Relaxed point defects in WSSe (P-6m2)

Each is one defect in a periodic cell, named by the atoms that it adds and removes. Nearby atoms may have rearranged, and its site needn't be the most stable one. Unless it was free, the lattice is the bulk crystal's, which may come from another functional.

One W vacancy (S18Se18W17, charge -2), relaxed in r2SCAN+rVV10:
53
Lattice="9.6961 0 0 4.8481 8.3971 0 0 0 12.8261" pbc="T T T"
S 1.61 0.927 1.538
S 4.844 0.929 1.539
S 8.081 0.931 1.542
S 3.228 3.724 1.539
S 6.463 3.726 1.535
S 9.695 3.727 1.537
S 4.852 6.527 1.543
S 8.078 6.528 1.539
S 11.313 6.529 1.534
Se 3.221 1.852 4.596
Se 6.447 1.873 4.711
Se 4.847 4.633 4.711
Se 8.064 4.638 4.69
Se 11.314 4.677 4.737
Se 9.731 7.45 4.719
Se 6.537 7.439 4.774
Se 13.037 7.525 4.793
Se 9.776 1.903 4.872
W 4.846 0.912 6.373
W 8.077 1.054 6.446
W 3.223 3.728 6.38
W 6.453 3.721 6.421
W 9.659 3.836 6.433
W 4.961 6.467 6.424
W 8.166 6.459 6.401
W 11.355 6.551 6.416
Se 2.955 1.701 7.793
Se 6.401 1.862 8.114
Se 4.824 4.615 8.107
Se 11.336 4.664 8.101
Se 6.497 7.428 8.103
Se 9.71 7.475 8.093
Se 13.021 7.506 8.055
Se 9.642 1.937 8.173
Se 8.056 4.669 8.163
S 1.613 0.929 11.281
S 4.842 0.932 11.275
S 8.079 0.93 11.276
S 3.23 3.723 11.278
S 6.46 3.728 11.283
S 9.695 3.726 11.276
S 4.848 6.526 11.278
S 8.078 6.53 11.28
S 11.314 6.531 11.28
W 3.226 1.856 12.825
W 6.459 1.855 12.822
W 9.69 1.86 12.821
W 4.84 4.659 12.823
W 8.08 4.66 12.819
W 11.307 4.658 12.818
W 6.46 7.456 12.821
W 9.691 7.462 12.818
W 12.929 7.459 12.824

One W vacancy (S18Se18W17, charge -3, atomic moments summing to 0.8 μB), relaxed in r2SCAN+rVV10:
53
Lattice="9.6961 0 0 4.8481 8.3971 0 0 0 12.8261" pbc="T T T"
W 4.837 4.658 -0.001
S 1.61 0.926 1.539
S 4.842 0.933 1.544
S 8.081 0.931 1.546
S 3.228 3.719 1.546
S 6.464 3.725 1.536
S 9.695 3.726 1.541
S 4.851 6.527 1.544
S 8.077 6.528 1.544
S 11.313 6.529 1.537
Se 3.179 1.83 4.658
Se 6.443 1.875 4.68
Se 4.844 4.624 4.696
Se 8.073 4.631 4.704
Se 11.316 4.686 4.733
Se 6.517 7.425 4.734
Se 9.728 7.458 4.722
Se 13.038 7.527 4.796
Se 9.774 1.869 4.858
W 4.867 0.932 6.379
W 8.045 1.072 6.438
W 3.226 3.739 6.386
W 6.442 3.704 6.414
W 9.684 3.813 6.433
W 4.96 6.445 6.419
W 8.151 6.477 6.393
W 11.357 6.56 6.413
Se 3.004 1.733 7.872
Se 13.027 7.512 8.046
Se 6.4 1.87 8.141
Se 4.827 4.608 8.116
Se 8.059 4.668 8.134
Se 11.336 4.681 8.097
Se 6.49 7.447 8.076
Se 9.71 7.475 8.081
Se 9.664 1.92 8.15
S 1.611 0.927 11.28
S 4.841 0.934 11.273
S 8.083 0.932 11.272
S 3.23 3.722 11.276
S 6.46 3.729 11.285
S 9.695 3.725 11.273
S 4.847 6.526 11.278
S 8.079 6.53 11.279
S 11.312 6.53 11.281
W 3.224 1.857 12.824
W 6.463 1.852 12.822
W 9.688 1.862 12.822
W 8.083 4.661 12.821
W 11.308 4.655 12.821
W 6.461 7.454 12.821
W 9.69 7.465 12.821
W 12.928 7.463 12.824

One W vacancy (S18Se18W17, charge -1, atomic moments summing to 0.7 μB), relaxed in r2SCAN+rVV10:
53
Lattice="9.6961 0 0 4.8481 8.3971 0 0 0 12.8261" pbc="T T T"
S 1.612 0.928 1.537
S 4.846 0.929 1.536
S 8.081 0.931 1.538
S 3.23 3.725 1.536
S 6.463 3.726 1.533
S 9.696 3.727 1.536
S 4.85 6.527 1.539
S 8.08 6.528 1.536
S 11.315 6.529 1.533
Se 3.132 1.796 4.739
Se 6.464 1.87 4.718
Se 4.844 4.62 4.705
Se 8.068 4.63 4.668
Se 11.323 4.682 4.734
Se 6.528 7.394 4.723
Se 9.723 7.458 4.715
Se 9.772 1.913 4.844
Se 13.029 7.523 4.779
W 4.838 0.921 6.384
W 8.092 1.037 6.443
W 3.219 3.739 6.407
W 6.462 3.723 6.414
W 9.663 3.846 6.426
W 8.155 6.438 6.39
W 4.947 6.47 6.403
W 11.355 6.558 6.411
Se 2.985 1.745 7.894
Se 6.519 7.446 8.04
Se 6.411 1.866 8.108
Se 9.657 1.95 8.145
Se 4.843 4.628 8.107
Se 11.33 4.683 8.105
Se 9.701 7.473 8.081
Se 13.022 7.503 8.058
Se 8.056 4.659 8.161
S 1.614 0.928 11.281
S 4.843 0.931 11.279
S 8.08 0.931 11.277
S 3.231 3.725 11.28
S 6.461 3.728 11.284
S 9.696 3.728 11.28
S 4.849 6.527 11.279
S 8.079 6.529 11.282
S 11.315 6.53 11.282
W 3.225 1.857 12.823
W 6.46 1.856 12.821
W 9.691 1.859 12.82
W 4.842 4.659 12.822
W 8.079 4.659 12.821
W 11.308 4.658 12.821
W 6.46 7.456 12.822
W 9.692 7.459 12.82
W 12.929 7.46 12.822

One interstitial S atom (S19Se18W18, charge -2), relaxed in r2SCAN+rVV10:
55
Lattice="9.6961 0 0 4.8481 8.3971 0 0 0 12.8261" pbc="T T T"
S 1.635 0.94 1.369
S 8.056 0.934 1.363
S 4.851 0.95 1.378
S 3.252 3.718 1.379
S 6.445 3.72 1.377
S 9.695 3.71 1.41
S 4.841 6.514 1.371
S 8.066 6.534 1.409
S 11.321 6.531 1.407
S 14.541 8.395 3.091
Se 3.231 1.868 4.859
Se 6.478 1.863 4.856
Se 9.703 1.903 4.899
Se 4.852 4.683 4.854
Se 8.102 4.676 4.891
Se 11.295 4.677 4.887
Se 9.697 7.446 4.887
Se 12.896 7.447 4.902
Se 6.505 7.451 4.906
W 4.864 0.934 6.545
W 6.477 3.744 6.545
W 3.239 3.752 6.544
W 1.627 0.942 6.564
W 8.094 0.937 6.563
W 9.702 3.759 6.616
W 4.857 6.548 6.563
W 8.108 6.523 6.617
W 11.303 6.531 6.614
Se 3.253 1.88 8.228
Se 6.46 1.874 8.23
Se 4.852 4.663 8.228
Se 9.7 1.862 8.255
Se 8.065 4.654 8.277
Se 11.331 4.659 8.276
Se 6.464 7.47 8.255
Se 9.7 7.488 8.277
Se 12.936 7.469 8.258
S 1.606 0.925 11.12
S 4.845 0.905 11.122
S 8.085 0.926 11.122
S 3.213 3.737 11.124
S 6.485 3.744 11.121
S 4.848 6.534 11.124
S 9.695 3.738 11.162
S 8.091 6.52 11.159
S 11.292 6.514 11.159
W 3.232 1.859 12.627
W 6.453 1.869 12.622
W 4.848 4.651 12.625
W 9.692 1.851 12.67
W 8.074 4.656 12.699
W 11.31 4.651 12.7
W 6.456 7.462 12.669
W 9.688 7.459 12.699
W 12.921 7.457 12.666

One interstitial S atom (S19Se18W18, charge -1, atomic moments summing to 0.8 μB), relaxed in r2SCAN+rVV10:
55
Lattice="9.6961 0 0 4.8481 8.3971 0 0 0 12.8261" pbc="T T T"
S 4.916 1.032 1.389
S 8.11 1.045 1.365
S 1.732 1.055 1.35
S 3.311 3.805 1.403
S 6.511 3.806 1.407
S 9.757 3.797 1.424
S 8.133 6.619 1.425
S 11.38 6.617 1.426
S 4.906 6.652 1.401
S 4.845 8.393 3.094
Se 3.171 1.781 4.839
Se 6.408 1.778 4.839
Se 4.789 4.594 4.841
Se 9.635 1.776 4.869
Se 8.035 4.588 4.862
Se 11.235 4.59 4.865
Se 6.454 7.335 4.907
Se 12.807 7.334 4.916
Se 9.632 7.363 4.876
W 1.573 0.842 6.539
W 8.018 0.84 6.544
W 4.799 0.857 6.531
W 3.177 3.663 6.526
W 6.418 3.657 6.527
W 9.637 3.665 6.572
W 8.05 6.429 6.601
W 11.229 6.436 6.601
W 4.792 6.454 6.557
Se 3.184 1.796 8.211
Se 6.4 1.792 8.215
Se 9.639 1.77 8.219
Se 4.791 4.575 8.214
Se 6.406 7.381 8.243
Se 12.866 7.38 8.247
Se 8.017 4.559 8.253
Se 11.26 4.56 8.252
Se 9.635 7.41 8.267
S 1.68 1.016 11.132
S 4.913 0.982 11.132
S 8.141 1.017 11.135
S 3.286 3.839 11.146
S 6.529 3.837 11.147
S 9.755 3.825 11.175
S 4.908 6.624 11.162
S 8.15 6.599 11.172
S 11.357 6.596 11.174
W 3.313 1.958 12.642
W 6.51 1.963 12.641
W 9.757 1.945 12.676
W 4.912 4.745 12.674
W 8.132 4.742 12.717
W 11.371 4.739 12.717
W 9.751 7.537 12.712
W 6.532 7.559 12.686
W 12.974 7.557 12.688

One interstitial Se atom (S18Se19W18, charge -2), relaxed in r2SCAN+rVV10:
55
Lattice="9.6961 0 0 4.8481 8.3971 0 0 0 12.8261" pbc="T T T"
S 1.644 0.942 1.317
S 4.851 0.95 1.347
S 8.045 0.937 1.309
S 3.253 3.714 1.347
S 6.443 3.716 1.344
S 4.84 6.499 1.317
S 9.694 3.702 1.38
S 8.061 6.534 1.378
S 11.325 6.531 1.377
Se 9.695 0.001 3.092
Se 3.228 1.868 4.889
Se 6.482 1.864 4.886
Se 4.853 4.69 4.884
Se 8.104 4.68 4.924
Se 11.293 4.68 4.918
Se 9.696 7.447 4.918
Se 9.705 1.919 4.955
Se 6.517 7.448 4.962
Se 12.886 7.444 4.957
W 1.631 0.947 6.607
W 4.865 0.936 6.573
W 8.091 0.941 6.606
W 6.477 3.747 6.574
W 3.239 3.756 6.572
W 4.858 6.546 6.606
W 9.702 3.769 6.655
W 8.114 6.522 6.656
W 11.296 6.53 6.651
Se 3.259 1.886 8.258
Se 6.456 1.879 8.261
Se 9.701 1.868 8.292
Se 4.852 4.661 8.258
Se 8.062 4.654 8.311
Se 11.335 4.661 8.31
Se 6.468 7.471 8.292
Se 9.701 7.493 8.312
Se 12.933 7.469 8.294
S 1.609 0.925 11.082
S 4.845 0.9 11.09
S 8.08 0.926 11.083
S 3.211 3.735 11.091
S 6.488 3.744 11.088
S 9.695 3.74 11.131
S 4.847 6.527 11.085
S 8.096 6.514 11.127
S 11.285 6.507 11.129
W 3.236 1.858 12.589
W 6.447 1.87 12.583
W 9.691 1.852 12.626
W 4.849 4.643 12.586
W 6.459 7.458 12.625
W 12.917 7.453 12.621
W 11.309 4.647 12.673
W 8.075 4.654 12.671
W 9.687 7.458 12.671

One interstitial Se atom (S18Se19W18, charge -1, atomic moments summing to 0.8 μB), relaxed in r2SCAN+rVV10:
55
Lattice="9.6961 0 0 4.8481 8.3971 0 0 0 12.8261" pbc="T T T"
S 1.734 1.01 1.293
S 8.106 0.988 1.324
S 4.899 6.567 1.338
S 4.899 0.987 1.356
S 9.743 3.746 1.389
S 3.299 3.755 1.361
S 6.495 3.757 1.371
S 8.114 6.573 1.388
S 11.367 6.568 1.391
Se 0.004 0.002 3.095
Se 3.182 1.829 4.872
Se 6.426 1.825 4.875
Se 9.642 1.862 4.937
Se 4.802 4.643 4.875
Se 8.051 4.638 4.899
Se 11.246 4.64 4.906
Se 9.647 7.407 4.91
Se 6.462 7.39 4.951
Se 12.807 7.381 4.973
W 1.585 0.9 6.58
W 4.813 0.902 6.563
W 8.028 0.892 6.593
W 3.192 3.711 6.561
W 6.43 3.707 6.56
W 9.649 3.726 6.624
W 4.8 6.499 6.597
W 8.063 6.477 6.636
W 11.235 6.48 6.647
Se 3.203 1.844 8.245
Se 4.806 4.62 8.249
Se 6.409 1.842 8.25
Se 9.653 1.824 8.264
Se 8.023 4.615 8.292
Se 11.281 4.607 8.296
Se 6.419 7.431 8.274
Se 12.878 7.425 8.287
Se 9.642 7.458 8.302
S 4.908 0.933 11.098
S 1.669 0.971 11.088
S 8.127 0.967 11.103
S 3.266 3.793 11.103
S 6.52 3.779 11.11
S 9.738 3.781 11.139
S 8.142 6.548 11.136
S 11.339 6.548 11.14
S 4.894 6.57 11.114
W 3.306 1.913 12.594
W 6.498 1.914 12.609
W 9.749 1.899 12.634
W 4.9 4.687 12.622
W 6.521 7.506 12.636
W 12.963 7.499 12.647
W 8.119 4.692 12.684
W 11.355 4.691 12.682
W 9.737 7.491 12.68

One interstitial W atom (S18Se18W19, charge +4), relaxed in r2SCAN+rVV10:
55
Lattice="9.6961 0 0 4.8481 8.3971 0 0 0 12.8261" pbc="T T T"
W 3.283 1.897 0.011
W 6.473 1.915 0.006
W 4.898 4.65 0.004
W 11.366 4.701 0.005
W 9.75 7.494 0.007
W 13.013 7.513 0.064
S 1.632 0.958 1.539
S 4.889 0.961 1.546
S 8.145 1.09 1.496
S 3.275 3.756 1.546
S 6.527 3.766 1.545
S 9.753 3.784 1.531
S 5.003 6.491 1.511
S 8.148 6.557 1.535
S 11.356 6.56 1.554
W 14.329 8.273 2.946
Se 3.188 1.834 4.736
Se 6.404 1.842 4.721
Se 9.631 1.793 4.72
Se 4.806 4.615 4.725
Se 8.03 4.632 4.699
Se 11.28 4.638 4.728
Se 6.362 7.432 4.731
Se 9.656 7.445 4.724
Se 12.927 7.435 4.775
W 1.581 0.914 6.427
W 4.812 0.905 6.425
W 7.984 0.944 6.45
W 3.195 3.706 6.424
W 6.438 3.711 6.42
W 9.655 3.716 6.394
W 8.052 6.501 6.395
W 11.258 6.509 6.416
W 4.812 6.439 6.46
Se 3.178 1.829 8.113
Se 6.402 1.846 8.142
Se 9.646 1.849 8.099
Se 4.805 4.602 8.146
Se 8.054 4.644 8.098
Se 11.247 4.637 8.097
Se 6.43 7.425 8.101
Se 9.64 7.416 8.105
Se 12.871 7.43 8.108
S 1.682 0.972 11.271
S 4.893 0.966 11.288
S 8.12 0.966 11.297
S 3.285 3.759 11.288
S 6.509 3.76 11.273
S 9.759 3.796 11.261
S 4.897 6.557 11.301
S 8.152 6.564 11.27
S 11.407 6.589 11.322
W 9.756 1.943 12.777
W 8.133 4.698 12.817
W 6.549 7.484 12.795

One interstitial W atom (S18Se18W19, charge +2), relaxed in r2SCAN+rVV10:
55
Lattice="9.6961 0 0 4.8481 8.3971 0 0 0 12.8261" pbc="T T T"
S 1.62 0.935 1.362
S 4.825 0.946 1.368
S 3.232 3.701 1.368
S 8.076 0.944 1.452
S 6.461 3.73 1.457
S 9.702 3.73 1.452
S 4.854 6.521 1.453
S 8.081 6.538 1.452
S 11.303 6.523 1.457
W 3.218 1.854 2.686
Se 6.457 1.86 4.818
Se 9.709 1.86 4.821
Se 4.839 4.661 4.816
Se 8.084 4.667 4.819
Se 11.322 4.659 4.812
Se 6.465 7.478 4.819
Se 9.696 7.475 4.812
Se 12.928 7.463 4.81
Se 3.244 1.872 5.08
W 8.088 0.944 6.499
W 6.46 3.733 6.499
W 9.719 3.732 6.501
W 4.86 6.534 6.499
W 11.313 6.533 6.496
W 8.088 6.554 6.501
W 1.565 0.907 6.572
W 4.924 0.9 6.573
W 3.239 3.818 6.573
Se 3.238 1.87 8.214
Se 6.497 1.88 8.216
Se 9.67 1.875 8.215
Se 4.876 4.686 8.217
Se 8.083 4.667 8.168
Se 11.288 4.686 8.219
Se 6.46 7.437 8.213
Se 9.702 7.433 8.216
Se 12.928 7.462 8.178
S 1.566 0.903 11.145
S 3.228 3.773 11.15
S 4.885 0.907 11.151
S 8.07 0.912 11.2
S 6.481 3.743 11.189
S 9.678 3.739 11.185
S 4.825 6.53 11.199
S 8.077 6.514 11.187
S 11.323 6.535 11.195
W 3.219 1.856 12.584
W 6.468 1.882 12.728
W 9.673 1.879 12.721
W 4.864 4.659 12.728
W 11.284 4.669 12.722
W 6.462 7.434 12.721
W 9.69 7.434 12.722
W 8.075 4.662 12.753
W 12.918 7.456 12.757

One interstitial W atom (S18Se18W19, charge +3, atomic moments summing to 2.8 μB), relaxed in r2SCAN+rVV10:
55
Lattice="9.6961 0 0 4.8481 8.3971 0 0 0 12.8261" pbc="T T T"
S 1.602 0.923 1.452
S 4.861 0.932 1.507
S 8.113 0.924 1.451
S 3.24 3.739 1.508
S 6.485 3.741 1.515
S 9.709 3.737 1.484
S 8.094 6.535 1.484
S 11.327 6.536 1.48
S 4.859 6.558 1.456
W 0.002 0 3.086
Se 3.224 1.863 4.78
Se 6.447 1.864 4.777
Se 9.686 1.867 4.806
Se 4.837 4.653 4.777
Se 8.066 4.658 4.753
Se 11.303 4.66 4.766
Se 6.458 7.457 4.811
Se 9.686 7.46 4.768
Se 12.919 7.458 4.809
W 1.63 0.946 6.492
W 4.843 0.93 6.463
W 8.058 0.948 6.49
W 3.223 3.734 6.462
W 6.467 3.736 6.459
W 9.689 3.759 6.459
W 4.846 6.507 6.491
W 8.098 6.514 6.459
W 11.289 6.521 6.46
Se 3.23 1.866 8.162
Se 6.444 1.867 8.159
Se 9.685 1.877 8.156
Se 4.839 4.646 8.159
Se 8.078 4.662 8.153
Se 11.293 4.663 8.151
Se 6.468 7.45 8.154
Se 9.685 7.45 8.152
Se 12.907 7.452 8.152
S 1.653 0.95 11.234
S 4.861 0.952 11.247
S 8.067 0.952 11.228
S 3.26 3.729 11.248
S 6.463 3.73 11.247
S 9.708 3.754 11.224
S 4.862 6.507 11.228
S 8.107 6.526 11.224
S 11.308 6.525 11.222
W 9.702 1.891 12.736
W 6.491 7.45 12.737
W 12.918 7.453 12.734
W 3.262 1.879 12.798
W 6.453 1.882 12.797
W 4.86 4.642 12.797
W 8.087 4.665 12.78
W 11.325 4.663 12.778
W 9.705 7.468 12.777

One interstitial W atom (S18Se18W19, charge +1, atomic moments summing to 0.8 μB), relaxed in r2SCAN+rVV10:
55
Lattice="9.6961 0 0 4.8481 8.3971 0 0 0 12.8261" pbc="T T T"
S 1.566 0.916 1.392
S 8.067 0.937 1.44
S 4.848 0.951 1.386
S 3.236 3.658 1.391
S 6.462 3.721 1.45
S 9.694 3.715 1.445
S 8.072 6.544 1.444
S 4.841 6.504 1.452
S 11.304 6.513 1.456
W 3.201 1.781 2.669
Se 6.461 1.87 4.823
Se 9.718 1.87 4.823
Se 4.845 4.675 4.819
Se 8.089 4.677 4.82
Se 11.328 4.674 4.816
Se 6.474 7.495 4.818
Se 9.7 7.49 4.814
Se 12.933 7.475 4.815
Se 3.254 1.888 5.054
W 8.095 0.958 6.504
W 6.467 3.746 6.503
W 9.723 3.742 6.504
W 4.869 6.546 6.5
W 11.314 6.545 6.5
W 8.093 6.565 6.503
W 1.579 0.925 6.571
W 4.924 0.917 6.573
W 3.246 3.825 6.569
Se 3.245 1.885 8.216
Se 6.501 1.893 8.219
Se 9.678 1.887 8.218
Se 4.881 4.698 8.219
Se 8.09 4.68 8.172
Se 11.294 4.696 8.219
Se 9.705 7.445 8.218
Se 6.467 7.451 8.214
Se 12.933 7.473 8.179
S 1.561 0.896 11.143
S 4.883 0.897 11.148
S 8.064 0.9 11.184
S 6.478 3.746 11.184
S 9.679 3.742 11.185
S 3.223 3.754 11.163
S 4.817 6.514 11.194
S 8.073 6.518 11.194
S 11.319 6.52 11.196
W 3.216 1.829 12.585
W 6.468 1.874 12.709
W 9.66 1.863 12.703
W 4.859 4.641 12.728
W 8.072 4.661 12.749
W 11.283 4.654 12.726
W 6.435 7.435 12.721
W 9.698 7.437 12.726
W 12.913 7.444 12.749

S in place of one W atom (S19Se18W17, charge +2), relaxed in r2SCAN+rVV10:
54
Lattice="9.6961 0 0 4.8481 8.3971 0 0 0 12.8261" pbc="T T T"
W 9.69 7.463 0
S 1.617 0.934 1.534
S 4.845 0.939 1.538
S 8.08 0.931 1.53
S 3.23 3.727 1.533
S 6.462 3.729 1.528
S 9.698 3.731 1.529
S 4.849 6.532 1.532
S 8.078 6.531 1.532
S 11.312 6.53 1.53
Se 8.056 4.639 4.65
Se 6.533 1.877 4.675
Se 9.695 1.97 4.728
Se 4.863 4.645 4.688
Se 6.533 7.366 4.722
Se 9.701 7.459 4.72
Se 12.957 7.467 4.707
Se 3.295 1.857 4.753
Se 11.342 4.648 4.756
W 4.925 0.987 6.34
W 8.058 0.942 6.421
W 6.484 3.732 6.405
W 9.639 3.829 6.412
W 8.141 6.414 6.413
W 4.854 6.496 6.412
W 11.337 6.544 6.407
S 0.934 0.512 6.453
W 3.318 3.771 6.452
Se 3.225 1.901 7.992
Se 6.449 1.872 8.122
Se 9.638 1.962 8.131
Se 4.891 4.685 8.132
Se 11.325 4.661 8.092
Se 6.553 7.366 8.124
Se 9.698 7.498 8.053
Se 12.945 7.468 8.123
Se 8.052 4.633 8.175
S 1.62 0.933 11.285
S 4.842 0.933 11.285
S 8.082 0.931 11.286
S 3.236 3.725 11.281
S 6.462 3.73 11.29
S 9.695 3.729 11.288
S 4.848 6.53 11.289
S 8.082 6.532 11.291
S 11.311 6.531 11.289
W 3.228 1.862 12.824
W 6.456 1.858 12.821
W 9.693 1.858 12.822
W 4.839 4.658 12.823
W 8.075 4.66 12.823
W 11.31 4.657 12.818
W 6.458 7.462 12.823
W 12.925 7.459 12.822

Se in place of one W atom (S18Se19W17, charge +2), relaxed in r2SCAN+rVV10:
54
Lattice="9.6961 0 0 4.8481 8.3971 0 0 0 12.8261" pbc="T T T"
W 9.695 7.463 -0.001
S 1.621 0.934 1.533
S 4.85 0.939 1.537
S 8.084 0.932 1.529
S 3.234 3.727 1.533
S 6.467 3.73 1.528
S 9.703 3.732 1.527
S 4.853 6.532 1.531
S 8.083 6.532 1.531
S 11.316 6.53 1.53
Se 8.058 4.652 4.643
Se 6.529 1.892 4.672
Se 9.65 2.015 4.68
Se 4.868 4.653 4.69
Se 6.543 7.318 4.673
Se 9.706 7.476 4.728
Se 12.966 7.48 4.709
Se 3.312 1.883 4.759
Se 11.352 4.66 4.761
Se 1.05 0.599 6.424
W 4.942 1.004 6.352
W 8.053 0.958 6.415
W 6.493 3.743 6.408
W 9.635 3.856 6.407
W 8.153 6.411 6.414
W 4.86 6.5 6.411
W 11.347 6.558 6.409
W 3.336 3.785 6.46
Se 3.271 1.929 8.04
Se 6.461 1.884 8.131
Se 4.904 4.698 8.14
Se 11.331 4.673 8.091
Se 9.704 7.508 8.054
Se 12.959 7.485 8.116
Se 9.61 2.003 8.157
Se 8.062 4.641 8.178
Se 6.57 7.332 8.154
S 1.623 0.932 11.284
S 4.847 0.933 11.284
S 8.086 0.932 11.286
S 3.241 3.725 11.281
S 6.467 3.731 11.29
S 9.7 3.73 11.288
S 4.852 6.53 11.288
S 8.087 6.531 11.29
S 11.315 6.531 11.287
W 3.233 1.862 12.822
W 6.46 1.859 12.82
W 9.697 1.859 12.821
W 4.844 4.658 12.823
W 8.08 4.66 12.822
W 11.315 4.658 12.818
W 6.463 7.461 12.822
W 12.928 7.459 12.821

Se in place of one W atom (S18Se19W17, charge +1, atomic moments summing to 0.8 μB), relaxed in r2SCAN+rVV10:
54
Lattice="9.6961 0 0 4.8481 8.3971 0 0 0 12.8261" pbc="T T T"
S 1.621 0.934 1.536
S 4.851 0.937 1.538
S 8.085 0.932 1.532
S 3.236 3.729 1.536
S 6.467 3.73 1.531
S 9.703 3.732 1.53
S 4.853 6.532 1.533
S 8.085 6.532 1.532
S 11.317 6.53 1.533
Se 8.062 4.651 4.644
Se 6.51 1.889 4.68
Se 9.638 2.012 4.677
Se 4.872 4.659 4.693
Se 6.545 7.32 4.67
Se 9.71 7.479 4.734
Se 12.969 7.485 4.714
Se 3.301 1.89 4.757
Se 11.346 4.666 4.754
Se 1.055 0.602 6.422
W 4.931 0.994 6.376
W 8.051 0.969 6.414
W 6.495 3.743 6.409
W 3.32 3.778 6.436
W 9.638 3.856 6.41
W 8.153 6.413 6.411
W 4.869 6.493 6.41
W 11.352 6.56 6.409
Se 3.275 1.916 8.045
Se 6.469 1.884 8.13
Se 4.892 4.684 8.131
Se 11.335 4.675 8.084
Se 9.707 7.498 8.061
Se 12.966 7.485 8.109
Se 9.614 2.005 8.158
Se 8.063 4.645 8.177
Se 6.561 7.324 8.154
S 1.622 0.933 11.283
S 4.85 0.934 11.282
S 8.085 0.932 11.285
S 3.239 3.728 11.28
S 6.466 3.731 11.287
S 9.702 3.731 11.286
S 4.852 6.531 11.286
S 8.087 6.532 11.288
S 11.316 6.532 11.285
W 3.233 1.863 12.822
W 6.462 1.86 12.821
W 9.699 1.86 12.822
W 4.846 4.66 12.823
W 8.081 4.661 12.822
W 11.316 4.66 12.82
W 6.464 7.462 12.822
W 9.697 7.464 12.824
W 12.929 7.46 12.822

W in place of one S atom (S17Se18W19, charge +2), loosely relaxed in r2SCAN+rVV10:
54
Lattice="9.6961 0 0 4.8481 8.3971 0 0 0 12.8261" pbc="T T T"
W 3.185 1.842 0.091
W 9.736 1.847 0.11
W 6.461 1.866 0.055
W 4.844 4.664 0.058
W 8.079 4.664 0.069
W 11.309 4.694 0.055
W 6.465 7.498 0.106
W 9.719 7.45 0.055
W 12.905 7.453 0.063
S 4.858 0.915 1.602
S 8.067 0.922 1.609
S 6.464 3.735 1.6
S 9.722 3.746 1.613
S 3.213 3.751 1.604
S 4.827 6.532 1.609
S 8.104 6.55 1.613
S 11.314 6.535 1.607
W 1.647 0.944 1.878
Se 3.21 1.851 4.62
Se 6.46 1.862 4.647
Se 9.706 1.852 4.622
Se 4.844 4.661 4.645
Se 8.077 4.662 4.646
Se 11.308 4.672 4.643
Se 6.46 7.475 4.62
Se 9.701 7.455 4.644
Se 12.918 7.456 4.646
W 1.616 0.935 6.336
W 4.847 0.93 6.321
W 8.087 0.93 6.321
W 3.228 3.734 6.319
W 6.466 3.735 6.328
W 9.708 3.735 6.321
W 4.847 6.538 6.322
W 8.089 6.541 6.323
W 11.317 6.535 6.334
Se 3.228 1.863 8.012
Se 6.458 1.858 8.011
Se 9.69 1.865 8.014
Se 4.839 4.662 8.012
Se 8.082 4.664 8.011
Se 11.31 4.657 8.02
Se 6.46 7.458 8.012
Se 9.69 7.463 8.02
Se 12.93 7.463 8.02
S 1.612 0.931 11.328
S 6.472 3.741 11.348
S 11.314 6.535 11.333
S 4.847 0.918 11.356
S 8.089 0.921 11.365
S 3.216 3.745 11.356
S 9.708 3.742 11.362
S 4.835 6.547 11.363
S 8.095 6.541 11.361

W in place of one S atom (S17Se18W19, charge -2), loosely relaxed in r2SCAN+rVV10:
54
Lattice="9.6961 0 0 4.8481 8.3971 0 0 0 12.8261" pbc="T T T"
W 6.462 1.841 0.014
W 4.839 4.668 0.014
W 8.068 4.661 0.023
W 11.298 4.724 0.025
W 9.725 7.422 0.022
W 12.88 7.434 0.024
W 3.137 1.789 0.113
W 9.752 1.818 0.079
W 6.459 7.547 0.111
S 4.831 0.878 1.572
S 8.108 0.888 1.577
S 3.186 3.736 1.561
S 6.458 3.722 1.566
S 9.733 3.727 1.559
S 11.303 6.528 1.583
S 4.827 6.564 1.577
S 8.09 6.555 1.569
W 1.62 1.003 1.911
Se 3.211 1.85 4.696
Se 6.469 1.864 4.722
Se 9.724 1.855 4.695
Se 4.855 4.667 4.716
Se 8.084 4.67 4.72
Se 11.319 4.677 4.711
Se 6.468 7.502 4.657
Se 9.709 7.461 4.708
Se 12.926 7.461 4.711
W 1.618 0.913 6.414
W 4.857 0.923 6.398
W 8.096 0.928 6.402
W 3.237 3.739 6.396
W 6.472 3.74 6.402
W 9.721 3.734 6.396
W 4.87 6.55 6.397
W 11.318 6.537 6.41
W 8.075 6.565 6.394
Se 3.235 1.863 8.09
Se 6.469 1.86 8.092
Se 9.701 1.864 8.094
Se 4.849 4.669 8.089
Se 8.09 4.675 8.082
Se 11.318 4.663 8.096
Se 6.466 7.46 8.114
Se 9.69 7.463 8.103
Se 12.94 7.462 8.101
S 11.308 6.539 11.249
S 1.615 0.921 11.314
S 4.85 0.93 11.33
S 8.081 0.933 11.337
S 3.232 3.731 11.344
S 6.459 3.726 11.325
S 9.694 3.726 11.328
S 4.86 6.538 11.346
S 8.059 6.526 11.328
